Relaxed structures from a DFT study of a vacancy of In in InGaAs2 (P-4m2)

They can include metastable forms and reference structures, such as a clean host or a free molecule. Learned potentials proposed many of the starting structures, and made any amorphous part.

A periodic cell (As128Ga64In63, net moment 1 μB), relaxed in r2SCAN:
255
Lattice="-16.6121 0 11.8449 16.6121 0 11.8449 0 16.6121 -11.8449" pbc="T T T"
As 0.007 14.536 -10.243
Ga -2.073 14.534 -8.881
Ga 2.085 14.542 -8.879
In 0 12.46 -5.92
As 0.017 6.226 -4.315
As -4.157 10.382 -4.325
As 0.003 10.379 -4.325
As 4.163 10.372 -4.323
As -8.307 14.548 -4.33
As -4.164 14.547 -4.323
As -0.004 14.54 -4.325
As 4.156 14.537 -4.325
As 8.306 14.528 -4.314
Ga -6.228 10.397 -2.954
Ga -2.074 10.383 -2.962
Ga 2.082 10.373 -2.961
Ga -2.083 14.546 -2.961
Ga 2.073 14.536 -2.962
Ga 6.228 14.523 -2.954
Ga -10.372 14.57 -2.953
Ga -6.241 14.57 -2.953
Ga -2.054 6.233 -2.946
As -2.062 8.313 -1.591
As 2.096 8.298 -1.597
As 6.229 12.433 -1.597
As -6.23 12.486 -1.597
As -2.078 12.465 -1.602
As 2.077 12.454 -1.602
As 2.061 16.606 -1.591
As 6.224 16.598 -1.588
As 10.387 16.598 -1.588
In -4.12 4.153 -0.001
In 0.079 4.153 -0.003
In -8.307 8.344 0.002
In -4.142 8.316 0.002
In 0.021 8.307 0.001
In 4.179 8.275 0.003
In 4.15 12.441 0.001
In 8.306 12.365 -0.001
In -12.462 12.478 0.001
In -4.151 12.478 0.001
In 0 12.46 0
In -8.307 12.554 -0.001
In 4.141 16.603 0.002
In 8.306 16.575 0.002
In 12.47 16.603 0.002
As -4.14 2.073 1.593
As 0.024 2.078 1.597
As 4.193 2.104 1.606
As -8.307 6.247 1.59
As -4.14 6.234 1.593
As 0.023 6.229 1.597
As 4.193 6.203 1.606
As 8.306 10.241 1.578
As -12.466 10.397 1.595
As -8.307 10.445 1.589
As -4.147 10.397 1.595
As 0.007 10.384 1.602
As 4.158 10.362 1.597
As 12.453 10.362 1.597
As -0.008 14.536 1.602
As 4.146 14.522 1.595
As 8.306 14.474 1.589
As 12.465 14.522 1.595
As -12.454 14.557 1.597
As -4.159 14.557 1.597
As -8.307 14.679 1.579
Ga -6.223 6.235 2.947
Ga -10.386 10.406 2.949
Ga -6.227 10.406 2.949
Ga 6.226 14.513 2.949
Ga 10.386 14.513 2.949
Ga -2.061 2.077 2.954
Ga 2.105 2.089 2.955
Ga -2.061 6.23 2.954
Ga 2.105 6.218 2.955
Ga 6.287 6.175 2.957
Ga 10.324 6.175 2.958
Ga 6.238 10.343 2.954
Ga 10.373 10.343 2.954
Ga -14.54 10.385 2.964
Ga -2.073 10.385 2.964
Ga 2.085 10.377 2.966
Ga 14.526 10.377 2.965
Ga -2.086 14.542 2.966
Ga 2.072 14.534 2.964
Ga -10.374 14.577 2.954
Ga -6.239 14.577 2.954
As -2.075 0.004 4.324
As 2.084 0.01 4.324
As -6.229 4.153 4.304
As -2.069 4.153 4.313
As 2.08 4.153 4.334
As -10.387 8.32 4.303
As -6.226 8.32 4.303
As -2.075 8.303 4.324
As 2.084 8.297 4.324
As 6.246 8.276 4.323
As 10.366 8.276 4.323
As 6.234 12.436 4.315
As 10.377 12.436 4.315
As -14.533 12.461 4.328
As -10.378 12.483 4.315
As -6.236 12.483 4.315
As -2.08 12.461 4.328
As 2.079 12.458 4.328
As 14.532 12.458 4.328
As 6.225 16.599 4.303
As 10.386 16.599 4.303
As 6.203 4.153 4.389
In -4.161 0.011 5.92
In 0.002 0.008 5.923
In 4.161 0.014 5.921
In 8.306 0.003 5.936
In -8.307 4.153 5.904
In -4.15 4.153 5.905
In -0.003 4.153 5.925
In 8.306 4.154 5.944
In -12.452 8.296 5.92
In -8.307 8.308 5.893
In -4.161 8.296 5.92
In 0.002 8.299 5.923
In 4.161 8.293 5.921
In 8.306 8.304 5.936
In 12.45 8.293 5.921
In -12.452 12.458 5.923
In -8.307 12.459 5.92
In -4.161 12.458 5.923
In -0.001 12.46 5.925
In 4.16 12.461 5.923
In 8.306 12.46 5.92
In 12.451 12.461 5.923
In 4.129 4.153 5.966
In 12.482 4.153 5.966
As -12.438 2.092 7.517
As -8.307 2.067 7.484
As -4.176 2.092 7.517
As -0.018 2.081 7.53
As 4.138 2.069 7.55
As 8.306 2.074 7.547
As 12.473 2.069 7.55
As -12.438 6.215 7.517
As -8.307 6.24 7.484
As -4.176 6.215 7.517
As -0.018 6.226 7.53
As 4.138 6.238 7.55
As 8.306 6.233 7.547
As 12.473 6.238 7.55
As -8.307 10.371 7.515
As -4.164 10.372 7.522
As -0.004 10.379 7.52
As 4.156 10.382 7.52
As 8.306 10.391 7.531
As -4.157 14.537 7.52
As 0.003 14.54 7.52
As 4.163 14.547 7.522
Ga -14.506 2.088 8.884
Ga -2.108 2.088 8.884
Ga 2.053 2.074 8.899
Ga 6.224 2.071 8.9
Ga 10.387 2.071 8.9
Ga -10.354 2.165 8.891
Ga -6.26 2.165 8.892
Ga -10.354 6.142 8.892
Ga -6.26 6.142 8.891
Ga -14.506 6.219 8.884
Ga -2.107 6.218 8.884
Ga 2.053 6.233 8.899
Ga 6.224 6.236 8.9
Ga 10.387 6.236 8.9
Ga -10.372 10.349 8.892
Ga -6.241 10.349 8.892
Ga -2.083 10.373 8.883
Ga 2.073 10.383 8.883
Ga 6.228 10.397 8.891
Ga -6.229 14.523 8.891
Ga -2.074 14.536 8.883
Ga 2.082 14.546 8.884
As -2.097 0.009 10.248
As -10.367 0.057 10.237
As -6.246 0.057 10.237
As -10.367 8.25 10.237
As -6.246 8.25 10.237
As -2.097 8.298 10.248
As -6.23 12.433 10.248
As -2.078 12.454 10.243
As 2.077 12.465 10.243
As 6.229 12.486 10.248
As -14.424 4.154 10.262
As -10.044 4.154 10.328
As -6.568 4.154 10.327
As -2.189 4.153 10.262
As 2.025 4.153 10.258
As 6.214 4.153 10.26
As 10.397 4.153 10.26
As 14.586 4.153 10.258
As 2.061 8.313 10.254
As 6.224 8.321 10.257
As 10.387 8.321 10.257
As -2.062 16.606 10.254
In -16.591 0 11.846
In -12.433 0.032 11.848
In -4.18 0.032 11.848
In -0.022 0 11.846
In -12.247 4.153 11.803
In -4.365 4.153 11.803
In -0.08 4.153 11.842
In 4.119 4.153 11.844
In 8.306 4.153 11.845
In -4.18 8.275 11.847
In -0.022 8.307 11.846
In 4.141 8.316 11.847
In -4.151 12.441 11.846
In 0 12.46 11.844
In -8.307 0.247 11.854
In -8.307 8.06 11.854
As -0.024 2.078 13.442
As 4.139 2.073 13.438
As 8.306 2.06 13.435
As -8.306 2.443 13.399
As -8.306 5.864 13.399
As -0.024 6.229 13.442
As 4.139 6.234 13.437
As -0.008 10.383 13.447
As -4.194 2.104 13.451
As -4.194 6.203 13.451
Ga -10.325 2.132 14.802
Ga -6.288 2.132 14.802
Ga -2.106 2.089 14.8
Ga 2.06 2.077 14.799
Ga 6.222 2.072 14.792
Ga 10.389 2.072 14.792
Ga -2.106 6.218 14.8
Ga 2.06 6.23 14.799
Ga 6.222 6.235 14.792
As 6.228 4.153 16.149
As -10.367 0.031 16.168
As -6.246 0.031 16.168
As -2.085 0.01 16.169
As 2.075 0.004 16.169
As -6.204 4.153 16.234
As -2.081 4.153 16.179
As 2.068 4.154 16.158
As -2.085 8.297 16.169
As 2.074 8.303 16.169
In 8.306 -0.001 17.738
In 4.149 4.153 17.75
In -4.162 0.014 17.766
In -0.003 0.008 17.768
In 4.16 0.011 17.765
In 0.002 4.153 17.77
In -0.003 8.299 17.768
As 0.017 2.081 19.375
Ga -2.054 2.074 20.744
As 2.097 0.009 22.093

A periodic cell (As128Ga64In63, net moment 1 μB), relaxed in HSE06:
255
Lattice="-16.6389 0 11.8529 16.6389 0 11.8529 0 16.6389 -11.8529" pbc="T T T"
As 0.001 14.561 -10.255
Ga -2.081 14.56 -8.886
Ga 2.082 14.563 -8.888
In -0.001 12.479 -5.926
As 0.019 6.235 -4.323
As -4.162 10.401 -4.332
As 0.001 10.396 -4.334
As 4.164 10.394 -4.335
As -8.32 14.563 -4.339
As -4.165 14.564 -4.335
As -0.003 14.562 -4.334
As 4.16 14.555 -4.33
As 8.319 14.554 -4.326
Ga -2.06 6.241 -2.954
Ga -6.239 10.407 -2.959
Ga -2.077 10.4 -2.964
Ga 2.083 10.392 -2.965
Ga -10.396 14.577 -2.965
Ga -6.245 14.577 -2.965
Ga -2.085 14.566 -2.965
Ga 2.075 14.557 -2.963
Ga 6.238 14.55 -2.958
Ga 10.4 14.55 -2.958
As -2.071 8.323 -1.592
As 2.094 8.313 -1.595
As -6.241 12.495 -1.597
As -2.08 12.484 -1.598
As 2.078 12.474 -1.597
As 6.239 12.463 -1.596
As 2.069 16.635 -1.592
As 6.236 16.631 -1.59
As 10.402 16.631 -1.59
In -4.131 4.16 -0.003
In 0.073 4.16 -0.003
In -8.32 8.339 0
In -4.153 8.325 -0.001
In 0.013 8.32 -0.001
In 4.179 8.307 -0.002
In 8.319 12.432 -0.002
In -12.481 12.489 -0.002
In -8.32 12.526 -0.002
In -4.159 12.489 -0.002
In -0.001 12.479 0.002
In 4.158 12.469 -0.002
In 4.151 16.634 0
In 8.319 16.619 0
In 12.486 16.634 0
As -4.152 2.078 1.589
As 0.011 2.081 1.593
As 4.174 2.099 1.588
As -8.32 6.249 1.587
As -4.152 6.242 1.589
As 0.011 6.239 1.593
As 4.174 6.221 1.587
As 8.319 6.153 1.62
As 8.319 10.325 1.585
As -12.484 10.407 1.591
As -8.32 10.431 1.589
As -4.156 10.407 1.591
As 0.001 10.397 1.598
As 4.161 10.388 1.593
As 12.477 10.389 1.593
As 8.319 14.527 1.588
As -12.478 14.569 1.593
As -8.32 14.632 1.587
As -4.162 14.569 1.593
As -0.003 14.561 1.598
As 4.155 14.551 1.591
As 12.483 14.551 1.591
Ga -2.074 2.081 2.959
Ga 2.09 2.089 2.957
Ga 6.222 2.105 2.986
Ga -6.237 6.241 2.953
Ga -2.074 6.239 2.959
Ga 2.09 6.23 2.958
Ga 6.228 6.209 2.975
Ga -14.559 10.398 2.967
Ga -10.403 10.411 2.955
Ga -6.238 10.411 2.955
Ga -2.081 10.398 2.967
Ga 2.082 10.395 2.965
Ga 6.24 10.38 2.959
Ga 10.397 10.38 2.959
Ga 14.555 10.395 2.965
Ga 6.236 14.547 2.955
Ga 10.401 14.547 2.955
Ga -10.399 14.576 2.96
Ga -6.241 14.576 2.96
Ga -2.083 14.563 2.965
Ga 2.08 14.56 2.967
As -2.086 0.005 4.336
As 2.082 0.008 4.331
As -6.239 4.16 4.316
As -2.08 4.16 4.327
As 2.078 4.16 4.338
As -10.404 8.327 4.315
As -6.237 8.327 4.315
As -2.086 8.314 4.335
As 2.082 8.311 4.33
As 6.248 8.307 4.335
As 10.39 8.307 4.335
As -14.559 12.481 4.332
As -10.397 12.491 4.326
As -6.244 12.491 4.326
As -2.081 12.481 4.332
As 2.08 12.478 4.332
As 6.242 12.466 4.325
As 10.395 12.466 4.325
As 14.557 12.478 4.332
As 6.236 16.632 4.315
As 10.402 16.632 4.315
As 6.224 4.16 4.373
In -4.174 0.015 5.934
In -0.004 0.007 5.927
In 4.154 0.004 5.934
In 8.319 0.002 5.943
In -8.32 4.161 5.912
In -4.163 4.16 5.919
In -0.007 4.16 5.929
In 8.319 4.159 5.946
In -12.467 8.306 5.933
In -8.32 8.327 5.903
In -4.173 8.306 5.933
In -0.003 8.312 5.927
In 4.157 8.313 5.93
In 8.319 8.316 5.94
In 12.48 8.313 5.93
In -12.477 12.477 5.925
In -8.32 12.48 5.926
In -4.163 12.477 5.924
In -0.001 12.479 5.927
In 4.162 12.481 5.924
In 8.319 12.478 5.925
In 12.475 12.481 5.924
In 8.319 16.632 5.903
In 4.14 4.16 5.954
In 12.497 4.16 5.954
As -12.448 2.098 7.532
As -8.32 2.069 7.484
As -4.192 2.098 7.532
As -0.021 2.084 7.53
As 4.146 2.077 7.54
As 8.319 2.08 7.539
As 12.491 2.077 7.54
As -12.449 6.223 7.531
As -4.191 6.223 7.531
As -0.021 6.235 7.53
As 4.147 6.243 7.539
As 8.319 6.24 7.538
As 12.491 6.243 7.539
As -8.32 6.252 7.484
As -8.32 10.396 7.514
As -4.165 10.394 7.518
As -0.003 10.396 7.519
As 4.161 10.401 7.521
As 8.319 10.403 7.526
As -4.161 14.555 7.523
As 0.002 14.562 7.519
As 4.164 14.564 7.518
Ga -14.527 2.091 8.892
Ga -2.113 2.091 8.892
Ga 2.058 2.079 8.899
Ga 6.233 2.077 8.901
Ga 10.405 2.077 8.901
Ga -10.354 2.158 8.909
Ga -6.287 2.157 8.908
Ga -14.528 6.229 8.892
Ga -10.356 6.164 8.908
Ga -6.285 6.165 8.907
Ga -2.113 6.229 8.892
Ga 2.058 6.241 8.899
Ga 6.233 6.242 8.901
Ga 10.404 6.242 8.901
Ga -10.395 10.381 8.888
Ga -6.245 10.382 8.888
Ga -2.085 10.392 8.888
Ga 2.076 10.4 8.888
Ga 6.238 10.408 8.894
Ga -2.076 14.557 8.89
Ga 2.084 14.566 8.888
As -10.399 0.034 10.236
As -6.242 0.034 10.236
As -10.398 8.287 10.236
As -6.243 8.287 10.236
As -2.095 0.006 10.258
As -14.45 4.16 10.276
As -2.19 4.16 10.276
As 2.032 4.16 10.267
As 6.225 4.16 10.266
As 10.412 4.16 10.266
As 14.606 4.16 10.267
As -2.095 8.314 10.258
As 2.069 8.323 10.261
As 6.236 8.328 10.262
As 10.402 8.328 10.262
As -6.24 12.463 10.257
As -2.079 12.474 10.256
As 2.078 12.484 10.255
As 6.239 12.495 10.256
As -2.07 16.635 10.261
As -10.051 4.163 10.352
As -6.587 4.163 10.35
In -8.32 0.094 11.818
In -12.273 4.161 11.814
In -4.366 4.16 11.815
In -0.075 4.16 11.85
In -8.32 8.221 11.821
In -16.626 -0.001 11.852
In -12.461 0.013 11.852
In -4.18 0.012 11.852
In -0.015 -0.001 11.852
In 4.129 4.16 11.85
In 8.319 4.16 11.852
In -4.18 8.307 11.851
In -0.015 8.32 11.852
In 4.152 8.325 11.852
In -4.159 12.469 11.851
In 0 12.479 11.855
As -4.176 2.098 13.441
As -0.013 2.081 13.446
As 4.151 2.078 13.442
As 8.319 2.071 13.44
As -4.175 6.222 13.441
As -0.013 6.239 13.445
As 4.151 6.242 13.442
As -8.32 2.142 13.496
As -0.003 10.397 13.451
Ga -6.223 2.105 14.839
Ga -2.091 2.089 14.811
Ga 2.073 2.081 14.812
Ga 6.235 2.079 14.806
Ga 10.402 2.079 14.806
Ga -6.229 6.209 14.828
Ga -2.091 6.23 14.811
Ga 2.073 6.239 14.812
Ga 6.235 6.241 14.806
As -10.394 0.008 16.194
As -6.247 0.007 16.194
As -2.083 0.008 16.184
As 2.085 0.005 16.189
As -6.225 4.16 16.226
As -2.08 4.16 16.191
As 2.078 4.16 16.18
As 6.238 4.16 16.169
As -2.083 8.311 16.183
As 2.084 8.314 16.188
In -4.156 0.004 17.787
In 0.002 0.007 17.78
In 4.172 0.015 17.787
In 0.005 4.16 17.782
In 4.162 4.16 17.772
In 0.002 8.312 17.78
As 0.02 2.084 19.383
Ga -2.059 2.079 20.752
As 2.094 0.006 22.111

A periodic cell (As128Ga64In63, net moment 1 μB), relaxed in HSE06:
255
Lattice="-16.6389 0 11.8529 16.6389 0 11.8529 0 16.6389 -11.8529" pbc="T T T"
As 0.011 14.555 -10.255
Ga -2.075 14.553 -8.89
Ga 2.091 14.565 -8.885
In -0.001 12.479 -5.925
As 0.017 6.238 -4.324
As -4.17 10.392 -4.338
As 0.004 10.395 -4.334
As 4.176 10.387 -4.334
As -8.32 14.572 -4.345
As -4.177 14.571 -4.334
As -0.005 14.564 -4.334
As 4.169 14.566 -4.339
As 8.319 14.556 -4.326
Ga -6.242 10.417 -2.956
Ga -2.08 10.399 -2.969
Ga 2.09 10.388 -2.967
Ga 6.241 14.542 -2.956
Ga -10.381 14.599 -2.955
Ga -6.259 14.599 -2.955
Ga -2.092 14.57 -2.967
Ga 2.079 14.559 -2.969
Ga -2.05 6.249 -2.939
As -2.061 8.332 -1.582
As 2.104 8.309 -1.596
As 6.242 12.443 -1.594
As -6.243 12.516 -1.594
As -2.084 12.485 -1.604
As 2.082 12.473 -1.604
As 2.06 16.626 -1.582
As 6.234 16.616 -1.578
As 10.404 16.616 -1.578
In -4.123 4.16 0.003
In 0.083 4.16 -0.005
In -4.147 8.336 0.005
In 0.027 8.324 0.002
In 4.183 8.281 0.009
In -8.32 8.379 0.009
In 8.319 12.334 0.002
In -12.481 12.504 -0.002
In -4.16 12.504 -0.002
In -0.001 12.479 -0.007
In 4.158 12.454 -0.002
In -8.32 12.625 0.002
In -16.612 16.635 0.002
In -0.028 16.635 0.002
In 4.146 16.623 0.005
In 8.319 16.579 0.009
In 12.492 16.623 0.005
As -4.144 2.072 1.587
As 0.028 2.081 1.591
As 4.201 2.122 1.6
As -4.144 6.247 1.587
As 0.028 6.239 1.591
As 4.201 6.198 1.6
As -8.32 6.268 1.58
As 8.319 10.167 1.558
As -12.487 10.422 1.59
As -4.153 10.422 1.59
As 0.011 10.404 1.598
As 4.168 10.373 1.592
As 12.47 10.373 1.592
As -8.32 10.498 1.578
As 4.152 14.536 1.59
As 8.319 14.461 1.578
As 12.486 14.536 1.59
As -12.471 14.586 1.592
As -4.169 14.586 1.592
As -0.012 14.555 1.598
As -8.32 14.791 1.558
Ga -6.234 6.25 2.944
Ga -10.401 10.44 2.948
Ga -6.239 10.44 2.948
Ga 6.238 14.519 2.948
Ga 10.4 14.518 2.948
Ga -2.061 2.077 2.952
Ga 2.108 2.095 2.959
Ga 6.268 2.2 2.993
Ga 6.268 6.119 2.993
Ga -2.061 6.243 2.952
Ga 2.108 6.225 2.959
Ga 6.254 10.331 2.95
Ga 10.384 10.331 2.95
Ga -14.566 10.406 2.963
Ga -2.075 10.406 2.963
Ga 2.091 10.393 2.968
Ga 14.547 10.393 2.968
Ga -10.385 14.627 2.95
Ga -6.255 14.627 2.95
Ga -2.092 14.565 2.968
Ga 2.073 14.553 2.963
As -2.076 0 4.326
As 2.092 0.012 4.33
As -6.239 4.16 4.298
As -2.071 4.16 4.312
As 2.078 4.16 4.348
As -10.403 8.344 4.299
As -6.237 8.344 4.299
As -2.076 8.32 4.326
As 2.092 8.308 4.33
As 6.268 8.253 4.316
As 10.37 8.253 4.316
As 6.25 12.433 4.314
As 10.388 12.433 4.314
As -14.554 12.482 4.337
As -10.389 12.525 4.314
As -6.251 12.525 4.314
As -2.086 12.482 4.337
As 2.085 12.476 4.337
As 14.553 12.476 4.337
As 6.236 16.614 4.299
As 10.402 16.614 4.299
As 6.186 4.16 4.477
In -4.169 0.006 5.913
In 0.003 0.007 5.924
In 4.176 0.023 5.919
In 8.319 0.011 5.946
In -8.32 4.16 5.893
In -4.158 4.16 5.892
In -0.011 4.16 5.93
In -12.471 8.314 5.913
In -8.32 8.325 5.885
In -4.169 8.314 5.913
In 0.003 8.313 5.924
In 4.176 8.296 5.919
In 8.319 8.308 5.946
In 12.461 8.296 5.919
In -12.465 12.481 5.926
In -8.32 12.483 5.924
In -4.176 12.481 5.926
In -0.001 12.479 5.928
In 4.174 12.477 5.926
In 8.319 12.475 5.924
In 12.463 12.477 5.926
In 8.319 16.634 5.885
In 4.094 4.16 6.019
In 8.319 4.16 5.992
In 12.543 4.16 6.019
As -12.463 2.095 7.498
As -8.32 2.068 7.463
As -4.177 2.095 7.498
As -0.018 2.082 7.529
As -12.463 6.224 7.498
As -4.177 6.224 7.498
As -0.018 6.238 7.529
As -8.32 6.251 7.463
As -8.32 10.387 7.508
As -4.177 10.387 7.519
As -0.005 10.395 7.519
As 4.169 10.392 7.514
As 8.319 10.403 7.527
As -4.17 14.566 7.514
As 0.004 14.564 7.519
As 4.176 14.571 7.519
As 4.14 2.061 7.569
As 8.319 2.07 7.567
As 12.498 2.061 7.569
As 8.319 6.249 7.567
As 4.14 6.258 7.569
As 12.498 6.258 7.569
Ga -14.527 2.09 8.881
Ga -2.113 2.089 8.881
Ga 2.049 2.07 8.914
Ga 6.232 2.071 8.923
Ga 10.405 2.071 8.923
Ga -10.374 2.169 8.866
Ga -6.266 2.168 8.866
Ga -14.527 6.23 8.881
Ga -10.374 6.151 8.866
Ga -6.266 6.152 8.866
Ga -2.113 6.23 8.881
Ga 2.049 6.249 8.914
Ga 6.232 6.249 8.923
Ga 10.405 6.249 8.923
Ga -10.381 10.359 8.898
Ga -6.259 10.359 8.898
Ga -2.091 10.388 8.886
Ga 2.079 10.399 8.884
Ga 6.241 10.417 8.897
Ga -6.242 14.542 8.897
Ga -2.08 14.559 8.883
Ga 2.09 14.57 8.886
As -10.395 0.082 10.241
As -6.245 0.082 10.241
As -10.395 8.237 10.241
As -6.245 8.237 10.241
As -2.084 12.473 10.249
As 2.082 12.485 10.249
As -2.106 0.01 10.257
As -14.448 4.16 10.262
As -10.069 4.16 10.3
As -6.569 4.16 10.299
As -2.192 4.16 10.262
As 2.025 4.16 10.271
As 6.223 4.16 10.28
As 10.415 4.16 10.28
As 14.612 4.16 10.272
As -2.106 8.309 10.257
As 2.06 8.332 10.271
As 6.234 8.342 10.275
As 10.404 8.342 10.275
As -6.243 12.443 10.259
As 6.242 12.516 10.259
As -2.061 16.626 10.271
In -8.32 0.352 11.824
In -12.271 4.16 11.794
In -4.368 4.16 11.795
In -0.084 4.16 11.848
In -8.32 7.967 11.824
In -0.001 12.479 11.846
In -12.455 0.038 11.862
In -4.185 0.038 11.862
In 4.122 4.16 11.855
In 8.319 4.16 11.861
In -4.185 8.281 11.862
In -0.028 8.324 11.855
In 4.146 8.336 11.858
In -4.16 12.454 11.85
As -0.03 2.081 13.444
As 4.143 2.072 13.44
As 8.319 2.052 13.433
As -0.03 6.239 13.444
As 4.143 6.247 13.44
As -4.202 2.121 13.453
As -8.32 2.679 13.452
As -8.32 5.641 13.452
As -4.202 6.198 13.453
As -0.012 10.404 13.451
Ga -2.109 2.095 14.812
Ga 2.06 2.077 14.805
Ga 6.233 2.069 14.796
Ga 10.405 2.069 14.796
Ga -6.269 2.2 14.846
Ga -6.269 6.119 14.846
Ga -2.109 6.225 14.812
Ga 2.06 6.243 14.805
Ga 6.233 6.25 14.796
As -2.093 0.012 16.183
As 2.074 0 16.179
As -10.371 0.066 16.169
As -6.269 0.066 16.169
As -2.079 4.16 16.201
As 2.07 4.16 16.165
As 6.238 4.16 16.151
As -2.093 8.308 16.183
As 2.074 8.32 16.179
As -6.187 4.16 16.33
In 4.157 4.16 17.745
In -4.178 0.023 17.772
In -0.005 0.007 17.777
In 4.168 0.006 17.766
In 0.01 4.16 17.783
In -0.005 8.313 17.777
As 0.017 2.082 19.381
Ga -2.05 2.07 20.767
As 2.104 0.01 22.11
